Relaxed structures from a DFT study of interstitial H in amorphous In-Ga-Zn oxide (In:Ga:Zn = 1:4:1)

They can include metastable forms and reference structures, such as a clean host or a free molecule. Learned potentials proposed many of the starting structures, and made any amorphous part.

A periodic cell (Ga48HIn12O102Zn12, charge -1), relaxed in HSE06:
175
Lattice="12.8583 0 0 0 12.8583 0 0 0 12.8583" pbc="T T T"
Ga 1.703 9.255 0.006
O 0.734 7.434 0.078
Ga 6.123 10.172 0.129
O 2.61 10.961 0.096
Ga 9.701 2.432 0.234
Ga 11.875 8.165 0.15
In 1.677 12.831 0.336
Ga 6.459 6.741 0.354
Ga 3.385 5.172 0.561
O 7.434 11.477 0.623
O 5.989 1.212 0.673
O 8.125 5.866 0.678
O 10.978 6.474 0.684
Zn 11.618 12.414 0.841
O 11.208 1.597 0.851
O 4.107 3.442 0.909
O 6.707 8.532 0.922
Ga 5.035 12.461 1.238
O 1.446 2.105 1.38
Zn 7.033 4.302 1.419
Ga 8.987 11.403 1.64
O 3.431 0.413 1.733
O 8.622 2.874 1.675
O 5.104 10.615 1.662
O 2.025 8.875 1.802
O 5.862 5.96 1.949
O 0.445 12.195 1.867
Ga 3.159 2.284 1.975
In 12.493 2.735 2.009
O 11.772 8.774 2.021
Zn 7.075 1.529 2.329
O 2.952 5.701 2.359
Ga 11.286 5.99 2.406
Zn 3.597 9.726 2.352
O 10.555 12.004 2.515
O 11.038 4.178 2.609
O 8.836 9.737 2.607
Ga 0.592 8.195 2.677
O 0.181 6.377 2.883
O 6.478 3.216 3.002
In 6.825 8.799 2.963
O 8.221 12.791 3.001
Ga 4.549 6.439 3.108
O 5.641 0.028 3.154
Ga 9.361 3.536 3.206
Ga 10.345 8.883 3.207
O 10.11 7.04 3.428
Ga 0.324 0.04 3.497
O 4.652 8.281 3.468
O 11.901 1.379 3.636
Ga 1.573 5.38 3.634
Ga 10.026 0.482 3.706
O 3.744 2.5 3.731
O 0.815 3.694 3.795
In 3.747 0.005 3.976
O 3.374 10.707 4.141
Ga 6.947 11.98 4.084
Ga 5.242 3.575 4.222
O 1.848 0.609 4.306
O 9.491 2.129 4.386
O 8.587 4.668 4.36
O 0.725 8.772 4.366
O 6.311 10.265 4.409
O 4.68 5.294 4.538
Ga 8.74 6.424 4.518
O 7.249 7.496 4.532
Zn 1.952 2.489 4.848
Zn 1.541 10.449 4.764
O 12.844 11.682 4.869
Zn 12.036 2.78 5.059
O 10.66 9.331 5.055
Ga 4.64 9.535 5.06
O 2.152 6.22 5.174
O 9.995 12.338 5.312
Ga 11.246 11.012 5.451
O 4.582 0.427 5.872
O 7.262 12.433 5.87
O 5.619 3.15 6.04
O 11.078 4.125 5.956
Zn 9.306 3.266 6.065
O 9.136 7.078 6.226
In 1.143 7.813 6.171
O 4.486 8.109 6.33
O 0.062 1.736 6.42
In 3.86 5.966 6.394
O 12.105 6.98 6.391
O 2.65 2.842 6.542
Ga 10.638 8.037 6.523
O 1.638 9.865 6.609
Ga 4.218 2.018 6.678
O 4.535 10.663 6.689
In 7.18 7.507 6.8
Ga 5.664 12.114 6.778
Ga 8.891 12.721 6.779
O 5.862 5.91 7.067
In 0.34 12.701 7.078
Ga 11.792 5.253 7.181
O 11.758 11.24 7.22
Ga 6.498 4.175 7.329
O 8.292 4.361 7.275
O 9.305 1.519 7.418
Ga 2.826 10.815 7.589
O 0.639 4.814 7.679
O 2.273 12.522 7.677
O 2.094 7.262 7.922
O 6.551 9.16 7.965
O 9.053 11.301 7.963
In 0.756 2.765 8.103
Ga 4.734 8.729 8.1
O 10.567 8.764 8.21
O 3.554 4.861 8.253
O 4.907 1.916 8.372
O 10.665 5.941 8.465
Ga 10.673 10.564 8.521
O 6.324 12.263 8.467
Ga 1.921 5.56 8.848
O 7.724 6.636 8.809
O 11.569 3.201 8.883
Ga 9.018 5.212 8.881
O 3.336 9.65 8.919
Ga 10.031 2.219 8.967
O 0.312 0.717 9.114
O 6.011 4.09 9.182
In 7.468 10.653 9.225
O 2.402 2.276 9.304
Ga 4.082 3.366 9.274
Zn 5.821 5.993 9.355
O 4.629 7.445 9.449
Ga 5.387 0.585 9.55
Ga 1.959 8.374 9.604
Ga 2.158 0.291 9.695
O 8.912 3.51 9.716
In 11.413 7.466 9.835
O 0.194 8.915 9.782
O 3.921 12.434 9.789
H 1.589 4.316 9.997
O 11.046 10.999 10.236
O 1.602 11.348 10.228
O 10.548 0.99 10.315
O 2.048 6.642 10.356
Ga 7.996 7.487 10.469
O 8.351 9.258 10.46
Zn 7.264 3.283 10.642
Zn 11.635 4.02 10.729
O 7.953 12.053 10.735
Ga 12.386 1.061 10.775
O 12.264 5.834 10.85
O 9.304 6.218 10.767
O 6.201 1.488 10.908
Ga 12.849 10.724 10.874
O 3.944 3.296 11.124
In 3.644 10.872 11.134
O 0.107 2.703 11.327
Ga 1.996 2.948 11.253
O 6.466 6.95 11.336
Ga 4.518 7.814 11.29
Ga 9.587 12.662 11.35
O 2.806 8.821 11.369
O 5.336 9.512 11.436
O 2.257 1.062 11.55
Zn 9.815 9.95 11.548
O 10.708 8.309 11.628
Ga 0.981 6.067 11.739
O 12.628 12.521 11.936
Ga 6.968 0.136 12.15
O 10.248 3.939 12.219
O 5.304 11.963 12.253
O 8.667 1.089 12.367
Ga 5.216 2.656 12.391
O 6.616 3.807 12.372
O 1.861 4.633 12.51
Ga 9.629 5.659 12.515
O 12.831 9.847 12.511
O 4.349 6.579 12.691
O 10.017 11.456 12.772

A periodic cell (Ga48HIn12O102Zn12, charge -1), relaxed in r2SCAN:
175
Lattice="12.8583 0 0 0 12.8583 0 0 0 12.8583" pbc="T T T"
O 0.755 7.471 0.046
Ga 11.878 8.195 0.144
Ga 6.204 10.096 0.184
Ga 9.822 2.395 0.334
In 1.756 12.806 0.255
Ga 6.948 6.882 0.531
Ga 3.472 5.083 0.564
O 6.075 1.126 0.679
O 11.088 6.46 0.704
O 7.512 11.497 0.698
Zn 11.713 12.364 0.835
O 11.311 1.56 0.914
O 4.178 3.349 0.947
O 8.334 5.713 0.868
O 7.164 8.646 0.93
O 1.524 2.018 1.219
Ga 5.135 12.382 1.288
Zn 7.003 4.264 1.425
O 5.658 5.912 1.446
O 3.506 0.347 1.692
O 8.647 2.807 1.72
O 2.056 9.006 1.707
Ga 9.08 11.418 1.68
O 5.256 10.545 1.784
O 0.548 12.133 1.838
Ga 3.167 2.229 2.007
In 12.628 2.764 2.037
O 11.782 8.794 2.006
O 3.105 5.893 2.212
Zn 7.087 1.526 2.386
Zn 3.652 9.689 2.375
Ga 11.34 6.003 2.454
O 10.651 12.011 2.527
O 11.086 4.179 2.596
Ga 0.648 8.223 2.561
O 8.917 9.831 2.734
O 0.256 6.412 2.838
O 6.468 3.23 3.028
Ga 4.935 6.514 3.035
In 6.886 9.022 2.966
O 8.274 12.822 3.03
O 5.689 0.032 3.191
Ga 9.433 3.547 3.215
Ga 10.398 8.859 3.241
O 10.102 7.019 3.442
Ga 0.329 0 3.462
O 1.133 3.735 3.472
Ga 1.769 5.475 3.471
O 4.698 8.342 3.472
O 11.949 1.375 3.618
O 7.022 7.071 3.596
Ga 10.065 0.471 3.696
O 3.772 2.423 3.775
In 3.772 0.077 4.024
O 3.428 10.762 4.15
Ga 7.007 12.017 4.148
O 0.754 8.836 4.248
O 1.83 0.642 4.277
Ga 5.233 3.55 4.294
O 9.605 2.14 4.429
O 8.593 4.625 4.394
O 4.648 5.281 4.352
Ga 8.532 6.424 4.356
O 6.397 10.295 4.539
Zn 1.572 10.494 4.683
Zn 1.819 2.54 4.826
O 12.824 11.691 4.875
O 2.14 6.275 5.101
O 10.683 9.332 5.063
Ga 4.667 9.596 5.11
Zn 11.575 2.422 5.279
O 9.967 12.331 5.308
Ga 11.23 11.012 5.48
O 4.539 0.572 5.934
O 7.237 12.564 5.892
O 10.967 4.071 5.965
O 8.819 7.291 5.98
In 1.007 7.847 6.045
Zn 9.104 3.439 6.059
O 5.443 3.307 6.188
In 3.948 6.16 6.185
O 11.929 6.971 6.239
O 4.216 8.289 6.38
O 12.787 1.595 6.451
Ga 10.439 7.997 6.462
O 1.479 9.998 6.546
O 2.42 2.793 6.595
O 5.957 6.076 6.716
O 4.612 10.753 6.749
Ga 4.081 2.138 6.763
Ga 5.639 12.292 6.848
Ga 8.875 12.756 6.79
Ga 11.697 5.282 7.089
In 0.403 12.571 7.064
In 7.134 7.766 7.222
O 11.664 11.256 7.276
O 9.377 1.544 7.36
O 8.131 4.308 7.413
Ga 6.323 4.49 7.512
O 0.544 4.829 7.531
Ga 2.814 10.729 7.525
O 2.343 12.482 7.707
O 1.699 7.353 7.889
In 0.699 2.79 8.026
O 8.935 11.31 7.963
O 3.565 5.197 8.09
O 10.395 8.716 8.174
Ga 4.848 8.881 8.199
O 10.565 5.92 8.403
Ga 10.538 10.509 8.518
O 6.373 12.69 8.457
O 4.334 2.018 8.576
Ga 1.812 5.592 8.621
O 3.137 9.516 8.841
Ga 10.104 2.192 8.907
O 11.591 3.235 8.872
Ga 8.955 5.135 8.933
O 7.748 6.574 8.884
H 4.327 6.533 9.044
O 0.521 0.9 9.101
O 5.776 4.256 9.309
In 7.362 10.828 9.302
Ga 3.949 3.696 9.357
O 4.69 7.356 9.452
Ga 1.718 8.361 9.522
O 5.523 10.048 9.489
Ga 5.225 0.742 9.579
O 2.014 3.671 9.56
Ga 2.093 12.842 9.708
O 8.964 3.415 9.757
O 12.816 8.864 9.844
In 11.239 7.394 9.872
O 3.887 12.43 9.923
O 1.351 11.189 10
O 10.698 0.983 10.241
O 1.897 6.512 10.227
O 10.87 11.013 10.252
Ga 7.989 7.461 10.466
O 8.255 9.258 10.479
Zn 11.58 3.995 10.712
Ga 12.538 1.122 10.793
O 9.363 6.206 10.816
Ga 12.687 10.666 10.846
O 8.08 12.071 10.79
O 12.183 5.802 10.915
In 3.936 10.607 10.95
O 6.203 1.413 10.981
Zn 7.8 2.741 11.063
Zn 5.872 5.137 11.052
O 3.922 3.121 11.188
O 2.669 8.703 11.237
O 2.074 1.082 11.339
Ga 4.263 7.615 11.297
Ga 9.775 12.633 11.27
Ga 1.936 3.016 11.411
O 0.047 2.778 11.451
O 6.66 6.843 11.567
Zn 9.652 9.945 11.629
Ga 0.944 6.053 11.745
O 10.619 8.34 11.705
O 4.209 5.921 11.949
O 12.621 12.507 11.892
O 5.029 9.079 12.07
Ga 7.056 0.024 12.174
O 8.732 1.234 12.197
O 10.224 3.884 12.223
O 6.633 3.756 12.309
O 5.454 11.754 12.253
Ga 5.228 2.512 12.39
Ga 9.775 5.638 12.55
O 12.803 9.889 12.528
O 1.818 4.606 12.561
O 2.681 10.986 12.66
Ga 1.716 9.34 12.759
O 10.058 11.497 12.794

A periodic cell (Ga48HIn12O102Zn12, charge -1), relaxed in HSE06:
175
Lattice="12.8583 0 0 0 12.8583 0 0 0 12.8583" pbc="T T T"
O 0.758 7.467 0.036
Ga 11.887 8.189 0.136
Ga 6.184 10.104 0.206
Ga 9.82 2.406 0.336
In 1.745 12.811 0.257
Ga 6.948 6.893 0.533
Ga 3.453 5.07 0.552
O 6.067 1.127 0.681
O 11.084 6.463 0.702
O 7.507 11.499 0.7
Zn 11.702 12.393 0.834
O 11.308 1.585 0.924
O 4.162 3.343 0.938
O 8.334 5.727 0.858
O 7.134 8.654 0.951
O 1.514 2.023 1.239
Ga 5.121 12.393 1.289
Zn 7.006 4.278 1.43
O 5.677 5.924 1.462
O 3.498 0.351 1.688
O 8.653 2.817 1.725
O 2.062 9.009 1.688
Ga 9.073 11.413 1.675
O 5.231 10.567 1.781
O 0.536 12.155 1.835
Ga 3.161 2.222 2.007
O 11.794 8.789 1.999
In 12.628 2.755 2.065
O 3.106 5.876 2.209
Zn 7.081 1.533 2.388
Ga 11.356 6.007 2.445
Zn 3.651 9.683 2.397
Ga 0.659 8.225 2.547
O 10.627 12.032 2.515
O 11.1 4.184 2.592
O 8.931 9.821 2.72
O 0.269 6.416 2.824
O 6.471 3.236 3.036
Ga 4.9 6.511 3.02
In 6.907 9.007 2.983
O 8.256 12.82 3.044
O 5.672 0.035 3.199
Ga 9.455 3.546 3.211
Ga 10.413 8.86 3.233
O 10.13 7.023 3.443
Ga 0.329 0.002 3.467
O 1.131 3.743 3.482
Ga 1.767 5.476 3.475
O 4.71 8.334 3.468
O 11.949 1.37 3.63
O 7.057 7.084 3.613
Ga 10.047 0.466 3.702
O 3.776 2.431 3.768
In 3.769 0.072 4.034
O 1.841 0.649 4.248
O 0.786 8.813 4.237
O 3.427 10.76 4.162
Ga 6.988 12.021 4.15
Ga 5.229 3.558 4.291
O 9.61 2.141 4.424
O 8.623 4.638 4.379
O 4.656 5.292 4.354
Ga 8.562 6.435 4.356
O 6.39 10.294 4.52
Zn 1.564 10.482 4.697
Zn 1.84 2.54 4.818
O 12.832 11.69 4.873
O 2.154 6.27 5.102
O 10.701 9.342 5.053
Ga 4.671 9.597 5.114
Zn 11.551 2.39 5.313
O 9.965 12.327 5.311
Ga 11.241 11.022 5.479
O 4.536 0.569 5.938
O 7.229 12.543 5.899
Zn 9.1 3.485 6.043
O 10.973 4.062 5.982
O 8.836 7.298 5.983
In 1.014 7.831 6.037
O 5.434 3.311 6.184
In 3.962 6.169 6.183
O 11.935 6.971 6.239
O 4.231 8.288 6.379
O 12.777 1.582 6.479
Ga 10.455 8.008 6.452
O 1.484 9.956 6.544
O 2.414 2.768 6.599
O 5.96 6.071 6.72
O 4.603 10.751 6.748
Ga 4.083 2.138 6.764
Ga 8.867 12.743 6.793
Ga 5.63 12.285 6.854
Ga 11.7 5.287 7.089
In 0.38 12.582 7.127
In 7.142 7.752 7.221
O 11.659 11.262 7.276
O 9.38 1.517 7.375
O 8.12 4.295 7.423
Ga 6.315 4.489 7.517
O 0.536 4.824 7.549
Ga 2.8 10.71 7.523
O 2.321 12.455 7.71
O 1.692 7.349 7.884
In 0.695 2.793 8.029
O 8.926 11.298 7.967
O 3.566 5.196 8.073
O 10.417 8.715 8.162
Ga 4.856 8.887 8.199
O 10.574 5.911 8.413
Ga 10.531 10.503 8.513
O 6.359 12.68 8.461
O 4.354 2.022 8.572
Ga 1.821 5.596 8.609
O 3.138 9.508 8.841
Ga 10.1 2.185 8.91
O 11.593 3.213 8.884
Ga 8.96 5.13 8.93
O 7.762 6.571 8.882
O 0.531 0.908 9.11
H 4.337 6.543 9.052
O 5.762 4.274 9.31
In 7.363 10.828 9.312
Ga 3.949 3.694 9.352
O 2.023 3.664 9.549
O 4.691 7.364 9.458
Ga 1.72 8.355 9.515
O 5.525 10.063 9.479
Ga 5.219 0.737 9.581
Ga 2.085 12.828 9.726
O 8.96 3.411 9.753
O 12.82 8.843 9.847
In 11.246 7.387 9.874
O 3.878 12.43 9.929
O 1.306 11.19 9.958
O 10.691 0.974 10.247
O 1.906 6.51 10.217
O 10.87 11.004 10.241
Ga 7.993 7.459 10.46
O 8.264 9.253 10.46
Zn 11.586 3.995 10.718
Ga 12.528 1.119 10.791
O 9.368 6.214 10.817
Ga 12.677 10.653 10.839
O 8.071 12.074 10.796
O 12.191 5.803 10.908
O 6.192 1.407 10.986
In 3.955 10.612 10.952
Zn 7.793 2.735 11.062
Zn 5.864 5.145 11.066
O 3.922 3.123 11.184
O 2.672 8.707 11.234
O 2.078 1.078 11.349
Ga 4.256 7.625 11.298
Ga 9.758 12.641 11.281
O 0.054 2.769 11.438
Ga 1.936 3.01 11.393
O 6.673 6.848 11.57
Zn 9.665 9.942 11.609
Ga 0.95 6.058 11.73
O 10.632 8.338 11.698
O 12.621 12.511 11.891
O 4.216 5.944 11.976
O 5.039 9.089 12.055
Ga 7.047 0.023 12.18
O 8.728 1.24 12.202
O 10.215 3.89 12.221
O 6.626 3.754 12.308
O 5.451 11.759 12.261
Ga 5.224 2.515 12.388
O 1.82 4.606 12.535
Ga 9.774 5.644 12.547
O 12.806 9.88 12.515
O 2.66 11.003 12.618
Ga 1.719 9.351 12.747
O 10.048 11.501 12.787

A periodic cell (Ga48In12O102Zn12), relaxed in r2SCAN:
174
Lattice="12.8583 0 0 0 12.8583 0 0 0 12.8583" pbc="T T T"
O 2.622 10.912 0.027
Ga 11.84 8.192 0.114
Ga 6.139 10.175 0.117
In 1.705 12.817 0.238
Ga 9.733 2.419 0.265
Ga 3.331 5.061 0.455
Ga 6.896 6.889 0.47
O 6.012 1.198 0.642
O 11.029 6.487 0.642
O 7.447 11.525 0.595
O 8.307 5.758 0.794
Zn 11.655 12.37 0.771
O 11.2 1.553 0.872
O 4.12 3.403 0.932
O 6.939 8.651 0.94
O 1.467 2.053 1.184
Ga 5.046 12.444 1.253
Zn 6.968 4.305 1.423
Ga 9.007 11.425 1.604
O 3.429 0.395 1.699
O 8.577 2.846 1.658
O 5.831 6.029 1.707
O 5.16 10.592 1.686
O 2.025 8.873 1.765
O 0.481 12.16 1.801
Ga 3.11 2.268 1.981
In 12.545 2.745 1.974
O 11.744 8.82 1.978
O 2.973 5.836 2.147
Zn 7.035 1.55 2.34
Zn 3.579 9.763 2.316
Ga 11.288 6.002 2.374
O 11.032 4.185 2.534
O 10.59 11.989 2.456
Ga 0.559 8.252 2.643
O 8.846 9.813 2.623
O 0.176 6.429 2.827
Ga 4.573 6.512 2.943
O 6.432 3.237 3.015
In 6.836 8.928 2.998
O 8.234 12.836 2.956
O 5.642 0.067 3.14
Ga 9.376 3.558 3.156
Ga 10.338 8.907 3.185
Ga 0.315 0.01 3.428
O 10.1 7.053 3.375
O 4.681 8.328 3.405
O 1.026 3.728 3.464
Ga 1.637 5.459 3.46
Ga 10.039 0.48 3.618
O 11.912 1.367 3.576
O 3.707 2.474 3.753
In 3.739 0.096 4.01
O 3.38 10.767 4.082
Ga 6.968 12.038 4.075
O 1.79 0.634 4.304
Ga 5.197 3.583 4.264
O 8.544 4.666 4.316
O 4.629 5.323 4.331
O 0.651 8.865 4.321
O 9.573 2.159 4.368
O 6.322 10.344 4.449
Ga 8.717 6.443 4.46
O 7.273 7.556 4.48
Zn 1.568 10.487 4.702
Zn 1.798 2.559 4.777
O 12.831 11.683 4.833
O 2.138 6.304 5.024
O 10.616 9.355 5.031
Ga 4.64 9.628 5.069
Zn 11.54 2.468 5.211
O 9.981 12.361 5.246
Ga 11.224 11.027 5.428
O 7.245 12.562 5.834
O 4.567 0.62 5.885
O 10.946 4.125 5.92
Zn 9.081 3.462 6.023
In 1.12 7.865 6.089
O 5.397 3.343 6.164
In 3.902 6.098 6.18
O 9.179 7.018 6.172
O 12.08 7.012 6.32
O 4.317 8.24 6.309
O 12.629 1.609 6.474
Ga 10.62 8.068 6.477
O 2.328 2.615 6.575
O 1.608 9.943 6.567
O 4.542 10.82 6.596
Ga 4.052 2.156 6.742
Ga 5.639 12.274 6.749
Ga 8.889 12.78 6.718
O 5.872 6.093 6.807
In 7.288 7.561 6.853
In 0.441 12.622 6.935
Ga 11.711 5.296 7.075
O 11.745 11.246 7.2
O 9.288 1.59 7.309
O 8.097 4.378 7.347
Ga 6.281 4.478 7.525
O 0.553 4.835 7.537
Ga 2.911 10.733 7.552
O 2.311 12.448 7.72
O 3.511 4.887 7.891
O 2.032 7.326 7.857
O 6.485 9.206 7.931
O 9.011 11.352 7.907
In 0.653 2.775 8.013
Ga 4.74 8.502 8.163
O 10.476 8.77 8.175
O 10.625 5.897 8.435
O 6.296 12.454 8.441
O 4.354 1.953 8.548
Ga 10.619 10.576 8.47
Ga 1.907 5.534 8.581
O 7.785 6.679 8.739
Ga 10.039 2.212 8.857
O 11.566 3.193 8.867
Ga 8.953 5.199 8.877
O 3.373 9.579 8.915
O 0.504 0.846 9.101
In 7.395 10.717 9.141
Ga 3.949 3.636 9.316
O 5.789 4.195 9.312
Ga 5.237 0.667 9.539
O 1.993 3.594 9.535
O 4.699 7.252 9.466
Ga 1.881 8.276 9.559
Ga 2.107 0.007 9.681
O 8.921 3.459 9.694
In 11.291 7.421 9.819
O 0.114 8.837 9.798
O 3.914 12.324 9.805
O 10.6 0.943 10.171
O 1.877 6.445 10.193
O 10.979 10.988 10.202
O 1.542 11.169 10.194
Ga 7.926 7.497 10.357
O 8.225 9.293 10.438
Ga 12.419 1.074 10.721
Zn 11.568 3.973 10.685
O 9.272 6.229 10.748
O 7.946 12.063 10.693
Ga 12.76 10.619 10.829
O 6.146 1.455 10.915
O 12.114 5.795 10.906
Zn 7.676 2.85 10.956
Zn 5.722 5.211 10.981
In 3.665 10.711 11.08
O 3.9 3.256 11.188
Ga 4.456 7.708 11.209
Ga 9.601 12.689 11.236
O 2.231 1.062 11.335
O 2.74 8.672 11.318
O 0.016 2.697 11.41
Ga 1.899 2.964 11.36
O 6.596 6.915 11.505
O 5.285 9.37 11.533
Zn 9.695 9.975 11.516
O 10.629 8.352 11.62
Ga 0.883 6.038 11.687
O 12.653 12.508 11.863
Ga 6.944 0.072 12.107
O 8.625 1.274 12.123
O 4.265 6.105 12.14
O 10.198 3.9 12.173
O 5.3 11.896 12.247
O 6.568 3.837 12.273
Ga 5.186 2.574 12.373
O 1.728 4.575 12.487
Ga 9.73 5.658 12.46
O 12.793 9.864 12.518
O 9.994 11.535 12.702
Ga 1.669 9.222 12.821
O 0.711 7.442 12.854
